Relaxed structures from a DFT study of CH2CH adsorbed on Ru(0001) precovered with 9.8 CH per nm²

They can include metastable forms and reference structures, such as a clean host or a free molecule. Learned potentials proposed many of the starting structures, and made any amorphous part.

A slab (C10H10Ru64), relaxed in rev-vdW-DF2 with the first 32 atoms held:
84
Lattice="10.8425 0 0 -5.4212 9.3898 0 0 0 22.5" pbc="T T F"
Ru 0 1.565 6
Ru 2.711 1.565 6
Ru 5.421 1.565 6
Ru 8.132 1.565 6
Ru -1.355 3.912 6
Ru 1.355 3.912 6
Ru 4.066 3.912 6
Ru 6.777 3.912 6
Ru -2.711 6.26 6
Ru 0 6.26 6
Ru 2.711 6.26 6
Ru 5.421 6.26 6
Ru -4.066 8.607 6
Ru -1.355 8.607 6
Ru 1.355 8.607 6
Ru 4.066 8.607 6
Ru 1.355 0.783 8.138
Ru 4.066 0.783 8.138
Ru 6.777 0.783 8.138
Ru 9.487 0.783 8.138
Ru 0 3.13 8.138
Ru 2.711 3.13 8.138
Ru 5.421 3.13 8.138
Ru 8.132 3.13 8.138
Ru -1.355 5.477 8.138
Ru 1.355 5.477 8.138
Ru 4.066 5.477 8.138
Ru 6.777 5.477 8.138
Ru -2.711 7.825 8.138
Ru 0 7.825 8.138
Ru 2.711 7.825 8.138
Ru 5.421 7.825 8.138
Ru 5.431 1.551 10.22
Ru 6.79 3.905 10.248
Ru -2.694 6.269 10.231
Ru 2.706 6.271 10.225
Ru 1.363 8.608 10.249
Ru 0.016 1.572 10.271
Ru 2.706 1.555 10.254
Ru 8.133 1.561 10.253
Ru -1.363 3.919 10.258
Ru 1.356 3.916 10.253
Ru 4.062 3.903 10.253
Ru 0.004 6.249 10.29
Ru 5.421 6.274 10.263
Ru -4.042 8.601 10.26
Ru -1.36 8.61 10.271
Ru 4.067 8.603 10.258
Ru 9.505 0.763 12.314
Ru 5.424 7.888 12.324
Ru 1.292 0.733 12.411
Ru 2.674 3.111 12.441
Ru 8.13 3.08 12.383
Ru 4.114 5.449 12.438
Ru 6.712 5.458 12.442
Ru 4.064 0.799 12.523
Ru 6.794 0.814 12.463
Ru -0.019 3.114 12.455
Ru 5.442 3.177 12.451
Ru -1.396 5.456 12.544
Ru 1.381 5.466 12.538
Ru -2.743 7.809 12.475
Ru 0.005 7.824 12.528
Ru 2.757 7.834 12.465
C 2.61 1.539 13.694
C -1.424 3.758 13.725
C 1.356 3.844 13.747
C 2.845 6.278 13.747
C 1.458 8.66 13.741
C 5.492 1.656 13.752
C 5.413 4.699 13.804
C -0.005 6.243 13.788
C -2.848 6.262 13.76
C -1.403 8.596 13.761
H 2.482 1.506 14.787
H -1.472 3.731 14.824
H 1.326 3.804 14.846
H 2.832 6.276 14.847
H 1.424 8.639 14.841
H 5.48 1.631 14.851
H 5.413 4.708 14.902
H -0.005 6.246 14.888
H -2.845 6.256 14.86
H -1.424 8.567 14.86

A slab (C10H10Ru64), relaxed in rev-vdW-DF2 with the first 32 atoms held:
84
Lattice="10.8425 0 0 -5.4212 9.3898 0 0 0 22.5" pbc="T T F"
Ru 0 1.565 6
Ru 2.711 1.565 6
Ru 5.421 1.565 6
Ru 8.132 1.565 6
Ru -1.355 3.912 6
Ru 1.355 3.912 6
Ru 4.066 3.912 6
Ru 6.777 3.912 6
Ru -2.711 6.26 6
Ru 0 6.26 6
Ru 2.711 6.26 6
Ru 5.421 6.26 6
Ru -4.066 8.607 6
Ru -1.355 8.607 6
Ru 1.355 8.607 6
Ru 4.066 8.607 6
Ru 1.355 0.783 8.138
Ru 4.066 0.783 8.138
Ru 6.777 0.783 8.138
Ru 9.487 0.783 8.138
Ru 0 3.13 8.138
Ru 2.711 3.13 8.138
Ru 5.421 3.13 8.138
Ru 8.132 3.13 8.138
Ru -1.355 5.477 8.138
Ru 1.355 5.477 8.138
Ru 4.066 5.477 8.138
Ru 6.777 5.477 8.138
Ru -2.711 7.825 8.138
Ru 0 7.825 8.138
Ru 2.711 7.825 8.138
Ru 5.421 7.825 8.138
Ru 0.017 1.572 10.224
Ru 5.407 1.574 10.238
Ru -1.356 3.909 10.239
Ru 2.712 6.238 10.234
Ru -4.07 8.607 10.238
Ru 2.708 1.562 10.257
Ru 8.136 1.574 10.253
Ru 1.348 3.908 10.251
Ru 4.076 3.918 10.286
Ru 6.782 3.904 10.276
Ru -2.704 6.262 10.274
Ru 0.009 6.266 10.271
Ru 5.42 6.272 10.272
Ru -1.35 8.606 10.272
Ru 1.347 8.598 10.264
Ru 4.076 8.598 10.25
Ru -0.021 7.813 12.327
Ru 6.824 0.74 12.438
Ru 9.452 0.758 12.449
Ru 8.165 3.143 12.39
Ru -1.29 5.465 12.388
Ru 5.448 7.841 12.388
Ru -2.694 7.886 12.387
Ru 2.7 7.882 12.444
Ru 1.347 0.745 12.474
Ru 4.078 0.753 12.47
Ru -0.035 3.139 12.473
Ru 2.711 3.13 12.532
Ru 5.45 3.116 12.545
Ru 1.338 5.498 12.468
Ru 4.067 5.509 12.546
Ru 6.81 5.497 12.526
C -0.072 1.519 13.735
C 6.912 3.882 13.74
C -2.53 6.365 13.662
C 5.463 6.385 13.742
C 8.134 0.005 13.807
C 5.482 1.429 13.753
C 2.71 1.468 13.753
C 4.075 3.913 13.797
C 1.274 3.955 13.753
C 2.623 6.372 13.756
H -0.018 1.552 14.834
H 7.004 3.838 14.837
H -2.461 6.403 14.76
H 5.468 6.487 14.838
H 8.125 0.001 14.906
H 5.479 1.442 14.853
H 2.716 1.499 14.853
H 1.302 3.944 14.853
H 4.072 3.912 14.897
H 2.631 6.363 14.856

A slab (C10H10Ru64), relaxed in rev-vdW-DF2 with the first 32 atoms held:
84
Lattice="10.8425 0 0 -5.4212 9.3898 0 0 0 22.5" pbc="T T F"
Ru 0 1.565 6
Ru 2.711 1.565 6
Ru 5.421 1.565 6
Ru 8.132 1.565 6
Ru -1.355 3.912 6
Ru 1.355 3.912 6
Ru 4.066 3.912 6
Ru 6.777 3.912 6
Ru -2.711 6.26 6
Ru 0 6.26 6
Ru 2.711 6.26 6
Ru 5.421 6.26 6
Ru -4.066 8.607 6
Ru -1.355 8.607 6
Ru 1.355 8.607 6
Ru 4.066 8.607 6
Ru 1.355 0.783 8.138
Ru 4.066 0.783 8.138
Ru 6.777 0.783 8.138
Ru 9.487 0.783 8.138
Ru 0 3.13 8.138
Ru 2.711 3.13 8.138
Ru 5.421 3.13 8.138
Ru 8.132 3.13 8.138
Ru -1.355 5.477 8.138
Ru 1.355 5.477 8.138
Ru 4.066 5.477 8.138
Ru 6.777 5.477 8.138
Ru -2.711 7.825 8.138
Ru 0 7.825 8.138
Ru 2.711 7.825 8.138
Ru 5.421 7.825 8.138
Ru 0.006 1.572 10.248
Ru -1.354 3.919 10.248
Ru 1.355 3.907 10.245
Ru 4.078 3.918 10.242
Ru 0.002 6.258 10.241
Ru 2.718 6.267 10.242
Ru 2.709 1.562 10.252
Ru 5.427 1.567 10.27
Ru 8.128 1.564 10.281
Ru 6.78 3.904 10.278
Ru 5.414 6.246 10.279
Ru -2.706 6.259 10.272
Ru -4.073 8.608 10.28
Ru -1.358 8.598 10.263
Ru 1.361 8.619 10.253
Ru 4.065 8.602 10.265
Ru 6.767 0.771 12.324
Ru 5.385 3.085 12.39
Ru 8.172 3.096 12.4
Ru 1.373 5.479 12.448
Ru 4.035 5.46 12.385
Ru 2.676 7.824 12.389
Ru 1.345 0.783 12.538
Ru 4.087 0.791 12.459
Ru 9.462 0.793 12.457
Ru -0.022 3.127 12.46
Ru 2.746 3.138 12.457
Ru 6.773 5.438 12.537
Ru -1.347 5.472 12.457
Ru -2.713 7.816 12.545
Ru 0.037 7.833 12.456
Ru 5.394 7.812 12.54
C 6.77 3.709 13.675
C 1.405 3.943 13.721
C 5.314 6.172 13.739
C 0.056 6.272 13.724
C 3.897 8.628 13.727
C -0.1 1.619 13.762
C 2.8 1.614 13.754
C -2.672 6.186 13.779
C -4.079 8.602 13.803
C -1.237 8.66 13.755
H 6.77 3.631 14.773
H 1.347 3.888 14.817
H 5.223 6.126 14.835
H -0.007 6.257 14.822
H 3.868 8.586 14.826
H -0.07 1.596 14.861
H 2.77 1.594 14.853
H -2.635 6.191 14.879
H -4.081 8.603 14.902
H -1.275 8.636 14.854

A slab (C10H10Ru64), relaxed in rev-vdW-DF2 with the first 32 atoms held:
84
Lattice="10.8425 0 0 -5.4212 9.3898 0 0 0 22.5" pbc="T T F"
Ru 0 1.565 6
Ru 2.711 1.565 6
Ru 5.421 1.565 6
Ru 8.132 1.565 6
Ru -1.355 3.912 6
Ru 1.355 3.912 6
Ru 4.066 3.912 6
Ru 6.777 3.912 6
Ru -2.711 6.26 6
Ru 0 6.26 6
Ru 2.711 6.26 6
Ru 5.421 6.26 6
Ru -4.066 8.607 6
Ru -1.355 8.607 6
Ru 1.355 8.607 6
Ru 4.066 8.607 6
Ru 1.355 0.783 8.138
Ru 4.066 0.783 8.138
Ru 6.777 0.783 8.138
Ru 9.487 0.783 8.138
Ru 0 3.13 8.138
Ru 2.711 3.13 8.138
Ru 5.421 3.13 8.138
Ru 8.132 3.13 8.138
Ru -1.355 5.477 8.138
Ru 1.355 5.477 8.138
Ru 4.066 5.477 8.138
Ru 6.777 5.477 8.138
Ru -2.711 7.825 8.138
Ru 0 7.825 8.138
Ru 2.711 7.825 8.138
Ru 5.421 7.825 8.138
Ru -0.013 1.565 10.241
Ru 5.438 1.554 10.202
Ru 8.127 1.561 10.244
Ru -2.694 6.252 10.216
Ru 2.696 6.267 10.238
Ru 2.716 1.573 10.252
Ru -1.363 3.916 10.281
Ru 1.363 3.903 10.272
Ru 4.061 3.899 10.253
Ru 6.787 3.908 10.251
Ru -0.001 6.252 10.27
Ru 5.429 6.271 10.269
Ru -4.065 8.589 10.279
Ru -1.338 8.605 10.257
Ru 1.355 8.617 10.253
Ru 4.077 8.61 10.264
Ru 5.377 7.839 12.332
Ru 1.405 0.724 12.444
Ru 9.463 0.746 12.394
Ru 4.012 0.776 12.446
Ru 2.698 3.129 12.393
Ru 8.127 3.097 12.395
Ru 5.417 3.169 12.445
Ru 4.123 5.455 12.446
Ru 6.721 5.463 12.44
Ru -2.71 7.868 12.448
Ru 6.771 0.806 12.475
Ru 0.003 3.091 12.54
Ru -1.389 5.488 12.548
Ru 0.018 7.805 12.462
Ru 2.751 7.84 12.473
Ru 1.375 5.464 12.551
C -0.013 1.377 13.707
C 5.368 1.617 13.725
C -1.454 3.828 13.74
C -2.848 6.327 13.746
C 1.388 8.633 13.729
C 2.728 0 13.81
C 1.449 3.832 13.754
C 5.428 4.684 13.807
C -0.007 6.302 13.785
C 2.858 6.287 13.756
H -0.08 1.331 14.804
H 5.354 1.575 14.824
H -1.544 3.774 14.836
H -2.868 6.334 14.846
H 1.354 8.588 14.828
H 1.537 3.78 14.85
H 5.428 4.696 14.906
H 0.014 6.331 14.884
H 2.846 6.283 14.856
H -2.707 9.386 14.909

A slab (C12H13Ru64), relaxed in rev-vdW-DF2 with the first 32 atoms held:
89
Lattice="10.8425 0 0 -5.4212 9.3898 0 0 0 22.5" pbc="T T F"
Ru 0 1.565 6
Ru 2.711 1.565 6
Ru 5.421 1.565 6
Ru 8.132 1.565 6
Ru -1.355 3.912 6
Ru 1.355 3.912 6
Ru 4.066 3.912 6
Ru 6.777 3.912 6
Ru -2.711 6.26 6
Ru 0 6.26 6
Ru 2.711 6.26 6
Ru 5.421 6.26 6
Ru -4.066 8.607 6
Ru -1.355 8.607 6
Ru 1.355 8.607 6
Ru 4.066 8.607 6
Ru 1.355 0.783 8.138
Ru 4.066 0.783 8.138
Ru 6.777 0.783 8.138
Ru 9.487 0.783 8.138
Ru 0 3.13 8.138
Ru 2.711 3.13 8.138
Ru 5.421 3.13 8.138
Ru 8.132 3.13 8.138
Ru -1.355 5.477 8.138
Ru 1.355 5.477 8.138
Ru 4.066 5.477 8.138
Ru 6.777 5.477 8.138
Ru -2.711 7.825 8.138
Ru 0 7.825 8.138
Ru 2.711 7.825 8.138
Ru 5.421 7.825 8.138
Ru 0.005 1.546 10.229
Ru 6.779 3.92 10.25
Ru 5.424 6.249 10.245
Ru -2.729 6.26 10.228
Ru 2.727 6.264 10.223
Ru -1.358 8.595 10.228
Ru 1.358 8.608 10.245
Ru 2.701 1.542 10.262
Ru 5.424 1.548 10.278
Ru 8.144 1.57 10.252
Ru -1.362 3.901 10.255
Ru 1.366 3.915 10.259
Ru 4.066 3.925 10.251
Ru 0.006 6.273 10.259
Ru -4.051 8.605 10.262
Ru 4.057 8.612 10.281
Ru 2.731 3.118 12.318
Ru 6.804 0.798 12.441
Ru 5.409 3.137 12.386
Ru 8.094 3.143 12.377
Ru 0.029 3.196 12.44
Ru -1.315 5.439 12.446
Ru 1.318 5.454 12.447
Ru 4.058 5.474 12.443
Ru 0 7.887 12.442
Ru 1.337 0.802 12.453
Ru 9.493 0.83 12.54
Ru 4.053 0.858 12.483
Ru 6.799 5.454 12.47
Ru -2.683 7.828 12.528
Ru 2.689 7.814 12.54
Ru 5.428 7.823 12.53
C 8.071 1.686 13.724
C -2.653 6.149 13.749
C 2.68 6.148 13.749
C 5.421 6.167 13.742
C -1.31 8.675 13.742
C 0.082 1.673 13.755
C 0.006 4.705 13.804
C 4.069 8.622 13.785
C -4.041 8.662 13.762
C 1.311 8.656 13.751
C 4.06 2.317 13.902
H 3.064 2.877 14.18
C 5.14 2.824 14.647
H 8.09 1.736 14.825
H -2.666 6.18 14.849
H 2.692 6.169 14.85
H 5.415 6.207 14.842
H -1.275 8.717 14.84
H 0.07 1.67 14.856
H 0.01 4.698 14.903
H 4.069 8.624 14.885
H -4.058 8.695 14.862
H 1.291 8.688 14.85
H 5.949 2.162 14.956
H 5.02 3.747 15.225

A slab (C12H13Ru64), relaxed in rev-vdW-DF2 with the first 32 atoms held:
89
Lattice="10.8425 0 0 -5.4212 9.3898 0 0 0 22.5" pbc="T T F"
Ru 0 1.565 6
Ru 2.711 1.565 6
Ru 5.421 1.565 6
Ru 8.132 1.565 6
Ru -1.355 3.912 6
Ru 1.355 3.912 6
Ru 4.066 3.912 6
Ru 6.777 3.912 6
Ru -2.711 6.26 6
Ru 0 6.26 6
Ru 2.711 6.26 6
Ru 5.421 6.26 6
Ru -4.066 8.607 6
Ru -1.355 8.607 6
Ru 1.355 8.607 6
Ru 4.066 8.607 6
Ru 1.355 0.783 8.138
Ru 4.066 0.783 8.138
Ru 6.777 0.783 8.138
Ru 9.487 0.783 8.138
Ru 0 3.13 8.138
Ru 2.711 3.13 8.138
Ru 5.421 3.13 8.138
Ru 8.132 3.13 8.138
Ru -1.355 5.477 8.138
Ru 1.355 5.477 8.138
Ru 4.066 5.477 8.138
Ru 6.777 5.477 8.138
Ru -2.711 7.825 8.138
Ru 0 7.825 8.138
Ru 2.711 7.825 8.138
Ru 5.421 7.825 8.138
Ru 5.433 1.55 10.246
Ru 8.129 1.564 10.243
Ru -1.365 3.894 10.221
Ru 1.351 3.918 10.233
Ru 6.792 3.911 10.248
Ru 2.716 6.257 10.243
Ru -4.075 8.617 10.231
Ru 1.365 8.62 10.217
Ru 0.01 1.569 10.266
Ru 2.696 1.569 10.273
Ru 4.048 3.921 10.269
Ru -2.72 6.254 10.252
Ru 0.016 6.254 10.252
Ru 5.428 6.266 10.259
Ru -1.35 8.623 10.259
Ru 4.069 8.595 10.28
Ru 5.442 3.114 12.306
Ru 4.091 0.835 12.399
Ru 1.396 5.45 12.438
Ru 6.78 5.424 12.38
Ru 4.087 5.463 12.448
Ru -2.638 7.804 12.435
Ru -0.041 7.806 12.441
Ru 1.369 0.741 12.462
Ru 6.769 0.764 12.452
Ru 9.489 0.776 12.529
Ru 0.007 3.148 12.531
Ru 2.748 3.109 12.486
Ru 8.125 3.159 12.461
Ru -1.364 5.522 12.451
Ru 2.69 7.803 12.535
Ru 5.465 7.789 12.544
C 8.063 1.603 13.733
C 1.402 3.936 13.744
C 5.495 6.097 13.727
C 2.728 6.182 13.744
C 1.261 8.601 13.746
C 0.051 1.543 13.757
C -1.426 4.005 13.753
C -1.347 7.047 13.801
C -3.942 8.582 13.752
C 4.084 8.58 13.785
C 3.341 1.986 14.087
C 4.745 1.929 14.248
H 5.332 2.922 14.214
H 2.674 1.524 14.824
H 8.078 1.579 14.835
H 1.443 3.946 14.843
H 2.748 6.146 14.843
H 5.534 6.081 14.827
H 1.273 8.613 14.848
H 0.074 1.511 14.858
H -1.412 3.979 14.853
H -1.351 7.053 14.901
H -3.935 8.585 14.854
H 4.077 8.582 14.885
H 5.232 1.297 15.002

A slab (C12H13Ru64), relaxed in rev-vdW-DF2 with the first 32 atoms held:
89
Lattice="10.8425 0 0 -5.4212 9.3898 0 0 0 22.5" pbc="T T F"
Ru 0 1.565 6
Ru 2.711 1.565 6
Ru 5.421 1.565 6
Ru 8.132 1.565 6
Ru -1.355 3.912 6
Ru 1.355 3.912 6
Ru 4.066 3.912 6
Ru 6.777 3.912 6
Ru -2.711 6.26 6
Ru 0 6.26 6
Ru 2.711 6.26 6
Ru 5.421 6.26 6
Ru -4.066 8.607 6
Ru -1.355 8.607 6
Ru 1.355 8.607 6
Ru 4.066 8.607 6
Ru 1.355 0.783 8.138
Ru 4.066 0.783 8.138
Ru 6.777 0.783 8.138
Ru 9.487 0.783 8.138
Ru 0 3.13 8.138
Ru 2.711 3.13 8.138
Ru 5.421 3.13 8.138
Ru 8.132 3.13 8.138
Ru -1.355 5.477 8.138
Ru 1.355 5.477 8.138
Ru 4.066 5.477 8.138
Ru 6.777 5.477 8.138
Ru -2.711 7.825 8.138
Ru 0 7.825 8.138
Ru 2.711 7.825 8.138
Ru 5.421 7.825 8.138
Ru 5.431 6.244 10.246
Ru -2.696 6.255 10.245
Ru 2.709 6.254 10.246
Ru 4.072 8.61 10.239
Ru -0.01 1.554 10.26
Ru 2.707 1.557 10.262
Ru 5.428 1.555 10.25
Ru 8.133 1.565 10.259
Ru -1.348 3.916 10.272
Ru 1.353 3.916 10.275
Ru 4.069 3.943 10.263
Ru 6.786 3.925 10.272
Ru -0.007 6.255 10.251
Ru -4.068 8.612 10.257
Ru -1.362 8.596 10.256
Ru 1.354 8.621 10.26
Ru 2.713 7.802 12.327
Ru 1.362 0.78 12.442
Ru 4.055 5.496 12.379
Ru 6.799 5.518 12.401
Ru -2.752 7.792 12.396
Ru 0.017 7.807 12.447
Ru 5.453 7.76 12.383
Ru 4.072 0.758 12.52
Ru 6.777 0.785 12.451
Ru 0.002 3.123 12.534
Ru 2.718 3.136 12.526
Ru 5.425 3.145 12.514
Ru 8.136 3.133 12.531
Ru -1.359 5.486 12.468
Ru 1.372 5.486 12.457
Ru 9.493 0.725 12.585
C 4.08 4.037 13.728
C 6.779 4.036 13.729
C 0.048 6.287 13.734
C -1.408 8.497 13.693
C 0.056 1.525 13.773
C 2.689 1.516 13.762
C 5.453 1.532 13.761
C 8.093 1.524 13.781
C -1.361 3.971 13.772
C 1.38 3.969 13.769
C 4.101 8.501 13.864
H 3.075 8.011 14.177
C 5.185 7.979 14.614
H 4.081 4.119 14.826
H 6.777 4.119 14.827
H -0.004 6.237 14.832
H -1.474 8.414 14.789
H 0.095 1.545 14.873
H 2.659 1.528 14.861
H 5.479 1.548 14.86
H 8.053 1.551 14.879
H -1.341 3.992 14.871
H 1.36 3.992 14.868
H -4.856 8.63 14.966
H 5.044 7.053 15.179

A slab (C12H13Ru64), relaxed in rev-vdW-DF2 with the first 32 atoms held:
89
Lattice="10.8425 0 0 -5.4212 9.3898 0 0 0 22.5" pbc="T T F"
Ru 0 1.565 6
Ru 2.711 1.565 6
Ru 5.421 1.565 6
Ru 8.132 1.565 6
Ru -1.355 3.912 6
Ru 1.355 3.912 6
Ru 4.066 3.912 6
Ru 6.777 3.912 6
Ru -2.711 6.26 6
Ru 0 6.26 6
Ru 2.711 6.26 6
Ru 5.421 6.26 6
Ru -4.066 8.607 6
Ru -1.355 8.607 6
Ru 1.355 8.607 6
Ru 4.066 8.607 6
Ru 1.355 0.783 8.138
Ru 4.066 0.783 8.138
Ru 6.777 0.783 8.138
Ru 9.487 0.783 8.138
Ru 0 3.13 8.138
Ru 2.711 3.13 8.138
Ru 5.421 3.13 8.138
Ru 8.132 3.13 8.138
Ru -1.355 5.477 8.138
Ru 1.355 5.477 8.138
Ru 4.066 5.477 8.138
Ru 6.777 5.477 8.138
Ru -2.711 7.825 8.138
Ru 0 7.825 8.138
Ru 2.711 7.825 8.138
Ru 5.421 7.825 8.138
Ru 0.009 1.57 10.249
Ru -1.359 3.899 10.238
Ru 1.356 3.911 10.233
Ru 2.72 6.252 10.248
Ru 1.352 8.615 10.23
Ru 2.711 1.563 10.299
Ru 5.431 1.55 10.265
Ru 8.123 1.566 10.258
Ru 4.044 3.918 10.257
Ru 6.784 3.909 10.264
Ru -2.708 6.262 10.257
Ru 0.001 6.266 10.256
Ru 5.422 6.259 10.257
Ru -4.069 8.61 10.256
Ru -1.342 8.596 10.251
Ru 4.064 8.596 10.263
Ru 5.42 3.143 12.306
Ru 6.774 0.76 12.389
Ru 0.011 3.125 12.435
Ru 8.134 3.166 12.382
Ru 4.084 5.462 12.45
Ru 2.707 7.826 12.446
Ru 1.323 0.765 12.452
Ru 9.465 0.801 12.529
Ru 2.748 3.118 12.489
Ru -1.366 5.455 12.452
Ru 1.356 5.477 12.513
Ru 6.783 5.455 12.457
Ru -2.702 7.841 12.525
Ru 5.419 7.815 12.539
Ru 0.014 7.851 12.454
Ru 4.113 0.839 12.556
C 0.011 1.603 13.745
C 8.008 1.651 13.674
C 1.345 3.879 13.731
C -2.708 6.158 13.749
C -0.024 6.274 13.729
C 2.745 6.267 13.731
C 5.424 6.143 13.759
C -4.058 8.638 13.772
C -1.29 8.629 13.755
C 3.999 8.607 13.77
C 3.353 2.087 14.143
H 5.356 3.023 14.221
C 4.764 2.039 14.299
H 0.05 1.606 14.845
H 7.934 1.675 14.774
H 1.336 3.834 14.828
H -2.713 6.21 14.847
H -0.075 6.307 14.827
H 2.797 6.297 14.829
H 2.686 1.657 14.899
H 5.424 6.19 14.858
H -1.296 8.62 14.856
H 3.991 8.579 14.869
H -4.074 8.666 14.873
H 5.255 1.441 15.079

A slab (C12H13Ru64), relaxed in rev-vdW-DF2 with the first 32 atoms held:
89
Lattice="10.8425 0 0 -5.4212 9.3898 0 0 0 22.5" pbc="T T F"
Ru 0 1.565 6
Ru 2.711 1.565 6
Ru 5.421 1.565 6
Ru 8.132 1.565 6
Ru -1.355 3.912 6
Ru 1.355 3.912 6
Ru 4.066 3.912 6
Ru 6.777 3.912 6
Ru -2.711 6.26 6
Ru 0 6.26 6
Ru 2.711 6.26 6
Ru 5.421 6.26 6
Ru -4.066 8.607 6
Ru -1.355 8.607 6
Ru 1.355 8.607 6
Ru 4.066 8.607 6
Ru 1.355 0.783 8.138
Ru 4.066 0.783 8.138
Ru 6.777 0.783 8.138
Ru 9.487 0.783 8.138
Ru 0 3.13 8.138
Ru 2.711 3.13 8.138
Ru 5.421 3.13 8.138
Ru 8.132 3.13 8.138
Ru -1.355 5.477 8.138
Ru 1.355 5.477 8.138
Ru 4.066 5.477 8.138
Ru 6.777 5.477 8.138
Ru -2.711 7.825 8.138
Ru 0 7.825 8.138
Ru 2.711 7.825 8.138
Ru 5.421 7.825 8.138
Ru 1.352 3.909 10.242
Ru 4.069 3.909 10.247
Ru -2.712 6.265 10.241
Ru -0.008 6.256 10.241
Ru 2.724 6.26 10.243
Ru 0.008 1.591 10.26
Ru 2.72 1.568 10.258
Ru 5.422 1.571 10.265
Ru 8.13 1.566 10.263
Ru -1.355 3.921 10.251
Ru 6.78 3.908 10.27
Ru 5.423 6.248 10.269
Ru -4.061 8.61 10.251
Ru -1.364 8.601 10.269
Ru 1.363 8.609 10.253
Ru 4.036 8.592 10.255
Ru 0.032 7.828 12.333
Ru 0.004 3.145 12.38
Ru 2.713 3.149 12.446
Ru 1.379 5.476 12.369
Ru -2.708 7.827 12.444
Ru 2.703 7.82 12.386
Ru 1.37 0.795 12.522
Ru 4.083 0.764 12.46
Ru 6.772 0.764 12.46
Ru 9.48 0.792 12.518
Ru 5.42 3.126 12.535
Ru 8.143 3.139 12.459
Ru -1.304 5.478 12.491
Ru 4.059 5.476 12.46
Ru 6.8 5.474 12.531
Ru 5.415 7.822 12.524
C 2.752 1.593 13.736
C 8.108 1.576 13.743
C -0.003 1.689 13.73
C -2.643 6.287 13.747
C 3.964 8.558 13.732
C 5.431 1.458 13.762
C 3.996 3.948 13.754
C 6.829 3.891 13.773
C 5.377 6.244 13.767
C -4.009 8.602 13.761
C 0.034 6.183 13.867
H -0.037 7.302 14.199
C 1.012 5.467 14.597
H 2.806 1.625 14.834
H 8.056 1.603 14.841
H -0.006 1.757 14.829
H -2.643 6.308 14.846
H 3.896 8.521 14.83
H 5.437 1.506 14.861
H 4.02 3.932 14.854
H 6.841 3.866 14.872
H 0.831 4.434 14.896
H 5.372 6.213 14.866
H -3.989 8.569 14.86
H 1.752 6.015 15.192

A slab (C10H10Ru64), relaxed in rev-vdW-DF2 with the first 32 atoms held:
84
Lattice="10.8425 0 0 -5.4212 9.3898 0 0 0 22.5" pbc="T T F"
Ru 0 1.565 6
Ru 2.711 1.565 6
Ru 5.421 1.565 6
Ru 8.132 1.565 6
Ru -1.355 3.912 6
Ru 1.355 3.912 6
Ru 4.066 3.912 6
Ru 6.777 3.912 6
Ru -2.711 6.26 6
Ru 0 6.26 6
Ru 2.711 6.26 6
Ru 5.421 6.26 6
Ru -4.066 8.607 6
Ru -1.355 8.607 6
Ru 1.355 8.607 6
Ru 4.066 8.607 6
Ru 1.355 0.783 8.138
Ru 4.066 0.783 8.138
Ru 6.777 0.783 8.138
Ru 9.487 0.783 8.138
Ru 0 3.13 8.138
Ru 2.711 3.13 8.138
Ru 5.421 3.13 8.138
Ru 8.132 3.13 8.138
Ru -1.355 5.477 8.138
Ru 1.355 5.477 8.138
Ru 4.066 5.477 8.138
Ru 6.777 5.477 8.138
Ru -2.711 7.825 8.138
Ru 0 7.825 8.138
Ru 2.711 7.825 8.138
Ru 5.421 7.825 8.138
Ru 0.005 1.544 10.233
Ru -2.724 6.258 10.224
Ru 2.728 6.259 10.224
Ru 2.701 1.549 10.262
Ru 5.429 1.545 10.271
Ru 8.146 1.567 10.258
Ru -1.363 3.907 10.251
Ru 1.371 3.908 10.263
Ru 4.064 3.915 10.258
Ru 6.774 3.911 10.251
Ru 0 6.268 10.254
Ru 5.425 6.252 10.252
Ru -4.059 8.606 10.273
Ru -1.357 8.616 10.255
Ru 1.362 8.607 10.252
Ru 4.058 8.611 10.291
Ru 2.767 3.097 12.321
Ru 5.396 3.123 12.313
Ru 4.058 0.866 12.411
Ru 0.023 3.196 12.444
Ru 8.09 3.152 12.384
Ru -1.318 5.436 12.447
Ru 1.313 5.451 12.446
Ru 0.012 7.866 12.441
Ru 1.359 0.818 12.473
Ru 6.777 0.807 12.457
Ru 9.489 0.829 12.548
Ru 4.054 5.434 12.465
Ru 6.803 5.443 12.467
Ru -2.687 7.818 12.526
Ru 2.695 7.81 12.54
Ru 5.423 7.821 12.534
C 8.038 1.701 13.731
C 5.426 6.14 13.743
C -1.311 8.71 13.694
C 0.079 1.684 13.76
C 0.004 4.701 13.806
C 2.672 6.135 13.75
C -2.654 6.153 13.752
C 1.308 8.642 13.75
C 4.067 8.622 13.793
C -4.037 8.656 13.763
H 8.04 1.752 14.83
H 5.421 6.177 14.843
H 1.285 8.685 14.849
H -1.274 8.843 14.786
H 0.072 1.684 14.86
H 0.008 4.693 14.905
H -2.669 6.174 14.852
H 2.679 6.15 14.85
H 4.064 8.621 14.893
H -4.053 8.693 14.863
